Relaxed structures: F-43m ZnSe(110) on I-42d AgInS2(110)

2 cells of ZnSe(110) on 1 of AgInS2(110), with [1-12] along [1-11]; the film is strained by +4.1% and −0.5% in the plane and −0.6% along its normal. The learned potential PET-MAD placed the film on the substrate, for up to three pairs of terminations. DFT then relaxed up to 6 Å on each side of the interface, with the rest of the substrate held and the rest of the film rigid, and the same atoms of each slab alone.

The interface (11 Ag, 11 In, 22 S, 20 Se and 20 Zn atoms), relaxed in r2SCAN+rVV10:
84
Lattice="6.9847 0 0 -2.0399 6.6801 0 0 0 56" pbc="T T F"
S 2.33 0.765 7.41
S 4.901 4.124 7.924
In -1.606 6.461 8.421
Ag 2.694 2.942 8.459
Ag 3.2 0.148 9.685
S 5.764 0.765 9.936
In 5.97 3.222 9.942
S 1.252 4.226 10.051
S 2.403 0.873 12.033
In 2.472 3.355 12.02
S 4.822 4.103 11.972
Ag -2.015 6.637 12.039
In 3.492 0 14.096
S 5.831 0.801 14.139
Ag -1.02 3.34 14.096
S 1.37 4.209 14.054
S 2.339 0.801 16.131
In 0 0 16.174
Ag 2.472 3.34 16.174
S 4.862 4.209 16.216
S 5.882 0.869 18.209
Ag 3.492 0 18.252
In -1.02 3.34 18.252
S 1.319 4.141 18.294
Ag 0 0 20.329
In 2.472 3.34 20.329
S 4.811 4.141 20.287
S 2.39 0.869 20.372
In 3.492 0 22.407
S 5.831 0.801 22.45
Ag -1.02 3.34 22.407
S 1.37 4.209 22.365
S 2.343 0.8 24.436
In 0.009 0.005 24.475
Ag 2.482 3.336 24.477
S 4.875 4.214 24.559
S 5.847 0.87 26.475
In -0.995 3.328 26.58
S 1.338 4.139 26.607
Ag 1.411 6.675 26.573
Ag 0.07 0.036 28.541
S 4.807 4.162 28.642
S 2.431 0.86 28.698
In 2.438 3.289 28.652
Zn 3.441 0.214 30.647
Se 5.744 0.958 30.642
Zn 5.834 3.375 30.639
Se 1.173 4.359 30.675
Zn 6.86 0.154 32.613
Se 2.215 0.986 32.624
Zn 2.374 3.453 32.648
Se 4.688 4.34 32.584
Zn 3.388 0.14 34.597
Se 5.71 0.995 34.606
Zn 5.842 3.473 34.579
Se 1.19 4.338 34.593
Zn 6.87 0.135 36.57
Se 2.218 0.993 36.569
Zn 2.358 3.475 36.57
Se 4.691 4.333 36.569
Zn 3.377 0.135 38.553
Se 5.71 0.993 38.553
Zn 5.85 3.475 38.553
Se 1.198 4.333 38.553
Zn 6.87 0.135 40.536
Se 2.218 0.993 40.535
Zn 2.358 3.475 40.536
Se 4.691 4.333 40.535
Zn 3.377 0.135 42.52
Se 5.71 0.993 42.519
Zn 5.85 3.475 42.52
Se 1.198 4.333 42.519
Zn 6.88 0.131 44.479
Se 2.232 0.985 44.514
Zn 2.367 3.471 44.479
Se 4.704 4.324 44.514
Zn 3.378 0.137 46.544
Se 5.712 0.993 46.473
Zn 5.85 3.478 46.544
Se 1.199 4.333 46.473
Zn 2.696 3.223 47.994
Zn -1.817 6.563 47.994
Se 2.317 0.919 48.59
Se 4.79 4.259 48.59

The slab of I-42d AgInS2(110) alone (11 Ag, 11 In and 22 S atoms), relaxed in r2SCAN+rVV10:
44
Lattice="6.9847 0 0 -2.0399 6.6801 0 0 0 35.84" pbc="T T F"
S 2.33 0.765 7.079
S 4.901 4.124 7.593
Ag 2.694 2.942 8.129
In -1.606 6.461 8.09
Ag 3.2 0.148 9.355
S 5.764 0.765 9.606
In 5.97 3.222 9.611
S 1.252 4.226 9.721
S 4.822 4.103 11.642
S 2.403 0.873 11.703
In 2.472 3.355 11.69
Ag -2.015 6.637 11.708
S 1.37 4.209 13.723
In 3.492 0 13.766
S 5.831 0.801 13.808
Ag -1.02 3.34 13.766
In 0 0 15.843
S 2.339 0.801 15.801
Ag 2.472 3.34 15.843
S 4.862 4.209 15.886
Ag 3.492 0 17.921
S 5.882 0.869 17.879
In -1.02 3.34 17.921
S 1.319 4.141 17.964
Ag 0 0 19.999
S 2.39 0.869 20.041
In 2.472 3.34 19.999
S 4.811 4.141 19.956
S 1.37 4.209 22.034
In 3.492 0 22.077
S 5.831 0.801 22.119
Ag -1.02 3.34 22.077
S 2.334 0.785 24.136
Ag 2.506 3.322 24.145
S 4.892 4.212 24.201
In 4.925 6.677 24.155
S 5.774 0.913 26.117
In -0.911 3.376 26.231
S 1.376 4.292 26.238
Ag 3.25 0.243 26.49
In 2.797 2.981 27.742
Ag -1.622 6.569 27.718
S 4.893 4.119 28.252
S 2.394 0.888 28.761

The strained slab of F-43m ZnSe(110) alone (20 Se and 20 Zn atoms), relaxed in r2SCAN+rVV10:
40
Lattice="6.9847 0 0 -2.0399 6.6801 0 0 0 32" pbc="T T F"
Se 5.81 0.919 6.954
Se 1.298 4.259 6.954
Zn -0.796 3.222 7.55
Zn 1.676 6.562 7.55
Zn 6.871 0.137 9
Zn 2.359 3.477 9
Se 2.22 0.992 9.072
Se 4.692 4.332 9.072
Se 5.725 0.984 11.031
Se 1.213 4.324 11.031
Zn 3.388 0.131 11.063
Zn 5.86 3.471 11.063
Zn 6.87 0.135 13.026
Se 2.218 0.993 13.025
Zn 2.358 3.475 13.026
Se 4.691 4.333 13.025
Zn 3.377 0.135 15.009
Se 5.71 0.993 15.008
Zn 5.85 3.475 15.009
Se 1.198 4.333 15.008
Zn 6.87 0.135 16.992
Se 2.218 0.993 16.991
Zn 2.358 3.475 16.992
Se 4.691 4.333 16.991
Zn 3.377 0.135 18.975
Se 5.71 0.993 18.974
Zn 5.85 3.475 18.975
Se 1.198 4.333 18.974
Zn 6.88 0.131 20.935
Zn 2.367 3.471 20.935
Se 2.232 0.985 20.969
Se 4.704 4.324 20.969
Se 5.712 0.993 22.928
Se 1.199 4.333 22.928
Zn 3.378 0.137 23
Zn 5.85 3.478 23
Zn 2.696 3.223 24.45
Zn -1.817 6.563 24.45
Se 2.317 0.919 25.046
Se 4.79 4.259 25.046
